Relaxed crystal structures

W3Mn3B4 (Amm2), relaxed in r2SCAN:
{"group": "Amm2", "cell": {"a": 3.144, "b": 8.101, "c": 8.057}, "sites": [["W", "2a", 0, 0, 0], ["W", "4d", 0, 0.1771, 0.3262], ["Mn", "2a", 0, 0, 0.6464], ["Mn", "4e", 0.5, 0.2464, 0.577], ["B", "2b", 0.5, 0, 0.212], ["B", "2b", 0.5, 0, 0.4459], ["B", "4e", 0.5, 0.111, 0.8179]]}

MnRh6B3 (P63mc), relaxed in r2SCAN:
{"group": "P6_3mc", "cell": {"a": 7.558, "c": 4.732}, "sites": [["Rh", "6c", 0.4551, 0.5449, 0.318], ["Rh", "6c", 0.1295, 0.8705, -0.0512], ["Mn", "2b", "1/3", "2/3", 0.8236], ["B", "6c", 0.1817, 0.8183, 0.5355]]}

WMn2FeB4 (Pm), relaxed in r2SCAN:
{"group": "Pm", "cell": {"a": 5.686, "b": 2.991, "c": 4.277, "beta": 90.33}, "sites": [["W", "1a", 0.175, 0, 0.122], ["Mn", "1b", 0.3328, 0.5, 0.6168], ["Mn", "1b", 0.8171, 0.5, 0.873], ["Fe", "1a", 0.674, 0, 0.3787], ["B", "1a", 0.0272, 0, 0.6164], ["B", "1b", 0.4752, 0.5, 0.1029], ["B", "1b", 0.9599, 0.5, 0.4018], ["B", "1a", 0.5405, 0, 0.8902]]}

NbMn3B4 (Pm), relaxed in r2SCAN:
{"group": "Pm", "cell": {"a": 5.75, "b": 3.001, "c": 4.378, "beta": 90.88}, "sites": [["Nb", "1a", 0.175, 0, 0.122], ["Mn", "1b", 0.3295, 0.5, 0.6183], ["Mn", "1b", 0.8217, 0.5, 0.8676], ["Mn", "1a", 0.6756, 0, 0.3695], ["B", "1a", 0.0219, 0, 0.6126], ["B", "1b", 0.4858, 0.5, 0.091], ["B", "1b", 0.9591, 0.5, 0.4115], ["B", "1a", 0.543, 0, 0.8786]]}

ReMn3B4 (Pm), relaxed in r2SCAN:
{"group": "Pm", "cell": {"a": 5.678, "b": 2.983, "c": 4.234, "beta": 89.87}, "sites": [["Re", "1a", 0.175, 0, 0.122], ["Mn", "1b", 0.3273, 0.5, 0.62], ["Mn", "1b", 0.8173, 0.5, 0.8744], ["Mn", "1a", 0.6719, 0, 0.3796], ["B", "1a", 0.0285, 0, 0.6191], ["B", "1b", 0.4717, 0.5, 0.1095], ["B", "1b", 0.9596, 0.5, 0.3976], ["B", "1a", 0.536, 0, 0.8841]]}

MoMn2FeB4 (Pm), relaxed in r2SCAN:
{"group": "Pm", "cell": {"a": 5.644, "b": 2.996, "c": 4.258, "beta": 90.33}, "sites": [["Mo", "1a", 0.175, 0, 0.122], ["Mn", "1b", 0.3262, 0.5, 0.6155], ["Fe", "1b", 0.8165, 0.5, 0.8697], ["Mn", "1a", 0.6736, 0, 0.3752], ["B", "1a", 0.0254, 0, 0.6159], ["B", "1b", 0.475, 0.5, 0.1011], ["B", "1b", 0.9581, 0.5, 0.4008], ["B", "1a", 0.5385, 0, 0.8795]]}

MoMn3B4 (Pmm2), relaxed in r2SCAN:
{"group": "Pmm2", "cell": {"a": 3.049, "b": 2.982, "c": 7.914}, "sites": [["Mo", "1a", 0, 0, 0.147], ["Mn", "1d", 0.5, 0.5, 0.3661], ["Mn", "1c", 0.5, 0, 0.6462], ["Mn", "1b", 0, 0.5, 0.8495], ["B", "1a", 0, 0, 0.4435], ["B", "1b", 0, 0.5, 0.5733], ["B", "1d", 0.5, 0.5, 0.0523], ["B", "1c", 0.5, 0, 0.9223]]}

MoMn3B4 (Imm2), relaxed in r2SCAN:
{"group": "Imm2", "cell": {"a": 3.017, "b": 3.02, "c": 15.79}, "sites": [["Mo", "2a", 0, 0, 0.177], ["Mn", "2a", 0, 0, 0.568], ["Mn", "2b", 0, 0.5, 0.4283], ["Mn", "2b", 0, 0.5, 0.8265], ["B", "2a", 0, 0, 0.0282], ["B", "2b", 0, 0.5, 0.9643], ["B", "2a", 0, 0, 0.7244], ["B", "2b", 0, 0.5, 0.29]]}
